Relaxed structures: Fm-3m LiF(100) on Pnma CuSbS2(001)

6 cells of LiF(100) on 2 of CuSbS2(001), with [001] along [010]; the film is strained by +1.6% and −5.0% in the plane and +1.6% along its normal. The learned potential PET-MAD placed the film on the substrate, for up to three pairs of terminations. DFT then relaxed up to 6 Å on each side of the interface, with the rest of the substrate held and the rest of the film rigid, and the same atoms of each slab alone.

The interface (16 Cu, 54 F, 54 Li, 32 S and 16 Sb atoms), relaxed in r2SCAN+rVV10:
172
Lattice="3.7688 0 0 0 12.0849 0 0 0 60.48" pbc="T T F"
Sb 0.948 4.495 7.311
Sb 0.948 10.537 7.311
S 0.947 0.781 7.691
S 0.947 6.824 7.691
Cu 2.834 1.495 8.758
Cu 2.834 7.538 8.758
S 2.831 3.757 8.888
S 2.831 9.799 8.888
S 2.822 0.765 10.924
S 2.822 6.808 10.924
Cu 2.826 4.528 11.023
Cu 2.826 10.571 11.023
S 0.942 3.773 12.082
S 0.942 9.816 12.082
Sb 0.942 1.37 12.566
Sb 0.942 7.412 12.566
Sb 2.827 4.672 14.399
Sb 2.827 10.715 14.399
S 2.827 2.269 14.883
S 2.827 8.311 14.883
Cu 0.942 1.515 15.967
Cu 0.942 7.557 15.967
S 0.942 5.284 16.053
S 0.942 11.327 16.053
S 0.942 2.263 18.119
S 0.942 8.305 18.119
Cu 0.942 4.536 18.206
Cu 0.942 10.579 18.206
S 2.827 5.29 19.289
S 2.827 11.333 19.289
Sb 2.827 1.651 19.774
Sb 2.827 7.694 19.774
Sb 0.942 4.391 21.607
Sb 0.942 10.434 21.607
S 0.942 0.752 22.091
S 0.942 6.795 22.091
Cu 2.827 1.506 23.174
Cu 2.827 7.549 23.174
S 2.827 3.78 23.261
S 2.827 9.822 23.261
S 2.827 0.758 25.327
S 2.827 6.801 25.327
Cu 2.827 4.528 25.413
Cu 2.827 10.57 25.413
S 0.942 3.773 26.497
S 0.942 9.816 26.497
Sb 0.942 1.37 26.981
Sb 0.942 7.412 26.981
Sb 2.827 4.672 28.814
Sb 2.827 10.715 28.814
S 2.827 2.269 29.298
S 2.827 8.311 29.298
Cu 0.943 1.51 30.373
Cu 0.943 7.547 30.373
S 0.941 5.276 30.472
S 0.943 11.323 30.461
S 0.955 2.338 32.48
S 0.923 8.349 32.494
Cu 0.95 10.605 32.631
Cu 0.93 4.597 32.67
S 2.834 11.31 33.679
S 2.815 5.279 33.764
Sb 2.843 1.568 34.022
Sb 2.804 7.635 34.066
F 0.697 0.702 36.984
Li 2.586 4.719 36.977
F 2.582 6.734 37.045
F 0.7 8.735 37.004
Li 0.694 10.759 37.008
Li 2.579 0.66 37.143
Li 0.696 2.727 37.137
F 2.578 2.711 37.079
F 0.701 4.718 37.054
Li 0.699 6.705 37.148
Li 2.583 8.776 37.12
F 2.578 10.757 37.088
Li 0.696 0.68 39.086
F 2.58 0.689 39.076
F 0.695 2.696 39.088
Li 2.58 2.724 39.073
Li 0.697 4.713 39.054
F 2.582 4.723 39.082
F 0.697 6.739 39.081
Li 2.581 6.719 39.079
F 2.582 8.741 39.075
Li 0.697 8.759 39.076
F 0.695 10.762 39.074
Li 2.579 10.757 39.062
F 0.695 0.688 41.091
Li 2.579 0.687 41.096
Li 0.695 2.704 41.097
F 2.58 2.703 41.094
F 0.696 4.719 41.092
Li 2.58 4.715 41.088
Li 0.695 6.724 41.095
F 2.58 6.735 41.093
F 0.696 8.748 41.09
Li 2.58 8.741 41.095
Li 0.695 10.756 41.092
F 2.58 10.76 41.09
Li 0.695 0.689 43.108
F 2.58 0.689 43.108
F 0.695 2.703 43.108
Li 2.58 2.703 43.108
Li 0.695 4.717 43.108
F 2.58 4.717 43.108
F 0.695 6.732 43.108
Li 2.58 6.732 43.108
Li 0.695 8.746 43.108
F 2.58 8.746 43.108
F 0.695 10.76 43.108
Li 2.58 10.76 43.108
F 0.695 0.689 45.122
Li 2.58 0.689 45.122
Li 0.695 2.703 45.122
F 2.58 2.703 45.122
F 0.695 4.717 45.122
Li 2.58 4.717 45.122
Li 0.695 6.732 45.122
F 2.58 6.732 45.122
F 0.695 8.746 45.122
Li 2.58 8.746 45.122
Li 0.695 10.76 45.122
F 2.58 10.76 45.122
Li 0.695 0.689 47.137
F 2.58 0.689 47.137
F 0.695 2.703 47.137
Li 2.58 2.703 47.137
Li 0.695 4.717 47.137
F 2.58 4.717 47.137
F 0.695 6.732 47.137
Li 2.58 6.732 47.137
Li 0.695 8.746 47.137
F 2.58 8.746 47.137
F 0.695 10.76 47.137
Li 2.58 10.76 47.137
F 0.695 0.689 49.151
Li 2.58 0.689 49.151
Li 0.695 2.703 49.151
F 2.58 2.703 49.151
F 0.695 4.717 49.151
Li 2.58 4.717 49.151
Li 0.695 6.732 49.151
F 2.58 6.732 49.151
F 0.695 8.746 49.151
Li 2.58 8.746 49.151
Li 0.695 10.76 49.151
F 2.58 10.76 49.151
Li 0.697 0.691 51.175
F 2.581 0.688 51.169
F 0.697 2.702 51.169
Li 2.581 2.706 51.175
Li 0.697 4.72 51.175
F 2.581 4.716 51.169
F 0.697 6.731 51.169
Li 2.581 6.734 51.175
Li 0.697 8.748 51.175
F 2.581 8.745 51.169
F 0.697 10.759 51.169
Li 2.581 10.762 51.175
Li 2.583 0.687 53.136
Li 0.698 2.702 53.136
Li 2.583 4.716 53.136
Li 0.698 6.73 53.136
Li 2.583 8.744 53.136
Li 0.698 10.758 53.136
F 0.698 0.689 53.218
F 2.583 2.703 53.218
F 0.698 4.717 53.218
F 2.583 6.731 53.218
F 0.698 8.745 53.218
F 2.583 10.76 53.218

The strained slab of Fm-3m LiF(100) alone (54 F and 54 Li atoms), relaxed in r2SCAN+rVV10:
108
Lattice="3.7688 0 0 0 12.0849 0 0 0 30.24" pbc="T T F"
F 0.696 0.687 7.038
F 2.58 2.7 7.037
F 0.696 4.715 7.037
F 2.58 6.729 7.036
F 0.696 8.743 7.036
F 2.58 10.758 7.037
Li 2.58 0.685 7.097
Li 0.696 2.698 7.097
Li 2.58 4.713 7.096
Li 0.696 6.727 7.097
Li 2.58 8.739 7.095
Li 0.696 10.757 7.097
Li 0.694 0.686 9.064
F 2.579 0.687 9.076
F 0.695 2.701 9.076
Li 2.579 2.7 9.064
Li 0.694 4.714 9.064
F 2.579 4.716 9.075
F 0.695 6.73 9.075
Li 2.579 6.727 9.066
Li 0.695 8.741 9.062
F 2.579 8.744 9.075
F 0.695 10.758 9.075
Li 2.579 10.756 9.063
F 0.694 0.688 11.091
Li 2.578 0.687 11.092
Li 0.694 2.701 11.09
F 2.578 2.702 11.091
F 0.694 4.716 11.09
Li 2.578 4.716 11.091
Li 0.694 6.732 11.091
F 2.578 6.73 11.09
F 0.694 8.745 11.09
Li 2.578 8.748 11.09
Li 0.693 10.758 11.089
F 2.578 10.758 11.091
Li 0.692 0.689 13.107
F 2.576 0.689 13.107
F 0.692 2.703 13.107
Li 2.576 2.703 13.107
Li 0.692 4.717 13.107
F 2.576 4.717 13.107
F 0.692 6.731 13.107
Li 2.576 6.731 13.107
Li 0.692 8.746 13.107
F 2.576 8.746 13.107
F 0.692 10.76 13.107
Li 2.576 10.76 13.107
F 0.692 0.689 15.121
Li 2.576 0.689 15.121
Li 0.692 2.703 15.121
F 2.576 2.703 15.121
F 0.692 4.717 15.121
Li 2.576 4.717 15.121
Li 0.692 6.731 15.121
F 2.576 6.731 15.121
F 0.692 8.746 15.121
Li 2.576 8.746 15.121
Li 0.692 10.76 15.121
F 2.576 10.76 15.121
Li 0.692 0.689 17.136
F 2.576 0.689 17.136
F 0.692 2.703 17.136
Li 2.576 2.703 17.136
Li 0.692 4.717 17.136
F 2.576 4.717 17.136
F 0.692 6.731 17.136
Li 2.576 6.731 17.136
Li 0.692 8.746 17.136
F 2.576 8.746 17.136
F 0.692 10.76 17.136
Li 2.576 10.76 17.136
F 0.692 0.689 19.15
Li 2.576 0.689 19.15
Li 0.692 2.703 19.15
F 2.576 2.703 19.15
F 0.692 4.717 19.15
Li 2.576 4.717 19.15
Li 0.692 6.731 19.15
F 2.576 6.731 19.15
F 0.692 8.746 19.15
Li 2.576 8.746 19.15
Li 0.692 10.76 19.15
F 2.576 10.76 19.15
Li 0.694 0.691 21.174
F 2.578 0.688 21.168
F 0.694 2.702 21.168
Li 2.578 2.705 21.174
Li 0.694 4.72 21.174
F 2.578 4.716 21.168
F 0.694 6.731 21.168
Li 2.578 6.734 21.174
Li 0.694 8.748 21.174
F 2.578 8.745 21.168
F 0.694 10.759 21.168
Li 2.578 10.762 21.174
Li 2.579 0.687 23.135
Li 0.695 2.701 23.135
Li 2.579 4.716 23.135
Li 0.695 6.73 23.135
Li 2.579 8.744 23.135
Li 0.695 10.758 23.135
F 0.695 0.689 23.217
F 2.58 2.703 23.217
F 0.695 4.717 23.217
F 2.58 6.731 23.217
F 0.695 8.745 23.217
F 2.58 10.76 23.217

The interface (16 Cu, 54 F, 54 Li, 32 S and 16 Sb atoms), relaxed in r2SCAN+rVV10:
172
Lattice="3.7688 0 0 0 12.0849 0 0 0 60.48" pbc="T T F"
S 0.941 2.344 7.429
S 0.941 8.387 7.429
Cu 0.945 4.447 8.095
Cu 0.945 10.49 8.095
S 2.829 5.472 8.521
S 2.829 11.514 8.521
Sb 2.827 1.809 9.072
Sb 2.827 7.851 9.072
Sb 0.94 4.441 11.054
Sb 0.94 10.484 11.054
S 0.942 0.787 11.514
S 0.942 6.83 11.514
Cu 2.827 1.506 12.58
Cu 2.827 7.549 12.58
S 2.827 3.78 12.666
S 2.827 9.822 12.666
S 2.827 0.758 14.733
S 2.827 6.801 14.733
Cu 2.827 4.528 14.819
Cu 2.827 10.57 14.819
S 0.942 3.773 15.903
S 0.942 9.816 15.903
Sb 0.942 1.37 16.387
Sb 0.942 7.412 16.387
Sb 2.827 4.672 18.22
Sb 2.827 10.715 18.22
S 2.827 2.269 18.704
S 2.827 8.311 18.704
Cu 0.942 1.515 19.788
Cu 0.942 7.557 19.788
S 0.942 5.284 19.874
S 0.942 11.327 19.874
S 0.942 2.263 21.941
S 0.942 8.305 21.941
Cu 0.942 4.536 22.027
Cu 0.942 10.579 22.027
S 2.827 5.29 23.11
S 2.827 11.333 23.11
Sb 2.827 1.651 23.595
Sb 2.827 7.694 23.595
Sb 0.942 4.391 25.427
Sb 0.942 10.434 25.427
S 0.942 0.752 25.912
S 0.942 6.795 25.912
Cu 2.827 1.506 26.995
Cu 2.827 7.549 26.995
S 2.827 3.78 27.082
S 2.827 9.822 27.082
S 2.827 0.758 29.148
S 2.827 6.801 29.148
Cu 2.827 4.528 29.234
Cu 2.827 10.57 29.234
S 0.942 3.789 30.304
S 0.942 9.853 30.319
Sb 0.943 1.406 30.802
Sb 0.942 7.478 30.772
Sb 2.823 4.752 32.629
Sb 2.825 10.867 32.744
S 2.819 2.385 33.246
S 2.825 8.557 33.531
Cu 0.941 7.461 33.569
Cu 0.934 1.609 34.127
S 0.94 5.333 34.233
S 0.94 11.481 34.323
F 0.917 2.018 36.564
Li 2.801 2.022 36.867
Li 0.916 4.081 36.891
F 2.8 4.058 36.92
F 2.801 12.059 36.938
Li 2.798 6.064 37.048
F 2.798 8.036 36.991
F 0.914 10.018 37.039
Li 2.799 10.01 36.995
Li 0.915 11.988 36.962
F 0.914 6.074 37.063
Li 0.914 8.048 37.053
Li 2.799 0.002 38.92
F 2.799 2.013 38.876
F 0.915 3.987 38.948
Li 2.799 4.019 38.912
F 0.915 0.032 38.952
Li 0.914 2.017 39.01
Li 0.913 6.034 38.999
F 2.798 6.026 39.023
F 0.914 8.053 39.031
Li 2.799 8.052 38.999
Li 0.914 10.059 38.988
F 2.798 10.076 39.008
F 2.799 0.02 40.98
F 0.914 2.012 40.969
Li 2.798 2.011 41.002
Li 0.914 4.029 40.978
F 2.798 4.005 40.981
F 0.914 6.025 41.004
Li 2.798 6.03 40.998
Li 0.914 8.053 41.004
F 2.798 8.057 41.01
F 0.914 10.086 41
Li 2.798 10.073 40.995
Li 0.915 12.078 40.979
F 0.913 0.001 43.002
Li 2.798 0.001 43.002
Li 0.913 2.015 43.002
F 2.798 2.015 43.002
F 0.913 4.029 43.002
Li 2.798 4.029 43.002
Li 0.913 6.043 43.002
F 2.798 6.043 43.002
F 0.913 8.058 43.002
Li 2.798 8.058 43.002
Li 0.913 10.072 43.002
F 2.798 10.072 43.002
Li 0.913 0.001 45.017
F 2.798 0.001 45.017
F 0.913 2.015 45.017
Li 2.798 2.015 45.017
Li 0.913 4.029 45.017
F 2.798 4.029 45.017
F 0.913 6.043 45.017
Li 2.798 6.043 45.017
Li 0.913 8.058 45.017
F 2.798 8.058 45.017
F 0.913 10.072 45.017
Li 2.798 10.072 45.017
F 0.913 0.001 47.031
Li 2.798 0.001 47.031
Li 0.913 2.015 47.031
F 2.798 2.015 47.031
F 0.913 4.029 47.031
Li 2.798 4.029 47.031
Li 0.913 6.043 47.031
F 2.798 6.043 47.031
F 0.913 8.058 47.031
Li 2.798 8.058 47.031
Li 0.913 10.072 47.031
F 2.798 10.072 47.031
Li 0.913 0.001 49.046
F 2.798 0.001 49.046
F 0.913 2.015 49.046
Li 2.798 2.015 49.046
Li 0.913 4.029 49.046
F 2.798 4.029 49.046
F 0.913 6.043 49.046
Li 2.798 6.043 49.046
Li 0.913 8.058 49.046
F 2.798 8.058 49.046
F 0.913 10.072 49.046
Li 2.798 10.072 49.046
F 0.915 0 51.063
Li 2.8 0.003 51.069
Li 0.915 2.017 51.069
F 2.8 2.014 51.063
F 0.915 4.028 51.063
Li 2.8 4.032 51.069
Li 0.915 6.046 51.069
F 2.8 6.043 51.063
F 0.915 8.057 51.063
Li 2.8 8.06 51.069
Li 0.915 10.074 51.069
F 2.8 10.071 51.063
Li 0.916 -0.001 53.03
Li 2.801 2.014 53.03
Li 0.916 4.028 53.03
Li 2.801 6.042 53.03
Li 0.916 8.056 53.03
Li 2.801 10.07 53.03
F 2.801 0.001 53.112
F 0.917 2.015 53.112
F 2.801 4.029 53.112
F 0.917 6.043 53.112
F 2.801 8.057 53.112
F 0.917 10.072 53.112
